Relaxed structures: Fm-3m ThO2(110) on F-43m ZnS(110)

1 cell of ThO2(110) on 1 of ZnS(110), with [1-10] along [1-10]; the film is strained by −3.9% and −3.9% in the plane and +4.2% along its normal. The learned potential PET-MAD placed the film on the substrate, for up to three pairs of terminations. DFT then relaxed up to 6 Å on each side of the interface, with the rest of the substrate held and the rest of the film rigid, and the same atoms of each slab alone.

The interface (20 O, 10 S, 10 Th and 10 Zn atoms), relaxed in r2SCAN+rVV10:
50
Lattice="3.7975 0 0 0 5.3705 0 0 0 51.2" pbc="T T F"
S 3.796 4.121 6.724
Zn 1.896 3.067 7.289
Zn 0.002 5.366 8.664
S 1.9 1.343 8.766
S 0.001 4.047 10.623
Zn 1.9 2.696 10.672
Zn 0 0 12.543
S 1.899 1.343 12.543
Zn 1.899 2.685 14.441
S 0 4.028 14.441
Zn 0 0 16.34
S 1.899 1.343 16.34
Zn 1.899 2.685 18.239
S 0 4.028 18.239
S 1.899 1.316 20.102
Zn 0 5.344 20.174
Zn 1.899 2.688 21.948
S 0 4.021 22.105
S 1.899 1.316 23.804
Zn 0 0.076 24.038
O 0 4.511 25.796
Th 1.899 3.094 26.117
O 0 1.891 26.32
O 1.899 4.432 28.049
Th 0 0.457 28.094
O 1.899 1.801 28.173
O 0 1.743 30.173
Th 1.899 3.116 30.17
O 0 4.483 30.153
Th 0 0.433 32.213
O 1.899 1.81 32.215
O 1.898 4.428 32.212
O 3.797 1.743 34.27
Th 1.899 3.119 34.272
O 0.001 4.495 34.273
Th 0 0.433 36.33
O 1.899 1.81 36.331
O 1.898 4.428 36.328
O 3.797 1.743 38.387
Th 1.899 3.119 38.388
O 0.001 4.495 38.39
Th 0.003 0.432 40.432
O 1.898 1.805 40.443
O 1.899 4.426 40.442
O 0 1.723 42.496
O 0.002 4.505 42.496
Th 1.901 3.113 42.593
Th 0.006 0.426 44.39
O 1.899 1.732 44.472
O 1.9 4.483 44.477

The strained slab of Fm-3m ThO2(110) alone (20 O and 10 Th atoms), relaxed in r2SCAN+rVV10:
30
Lattice="3.7975 0 0 0 5.3705 0 0 0 32" pbc="T T F"
O 3.797 1.786 6.811
O 3.797 4.408 6.811
Th 1.898 3.097 6.9
Th 3.797 0.412 8.748
O 1.898 1.793 8.81
O 1.898 4.402 8.81
O 3.797 1.728 10.863
Th 1.898 3.098 10.884
O 3.796 4.466 10.862
Th 3.797 0.413 12.913
O 1.898 1.789 12.915
O 1.897 4.407 12.912
O 3.796 1.722 14.97
Th 1.898 3.098 14.972
O 3.797 4.474 14.973
Th 3.797 0.413 17.03
O 1.898 1.789 17.032
O 1.897 4.407 17.029
O 3.796 1.722 19.087
Th 1.898 3.098 19.089
O 3.797 4.474 19.09
Th 0.001 0.411 21.133
O 1.897 1.784 21.143
O 1.898 4.405 21.142
O 3.797 1.702 23.196
O 0.001 4.484 23.197
Th 1.9 3.092 23.293
Th 0.005 0.405 25.091
O 1.898 1.711 25.173
O 1.899 4.462 25.178
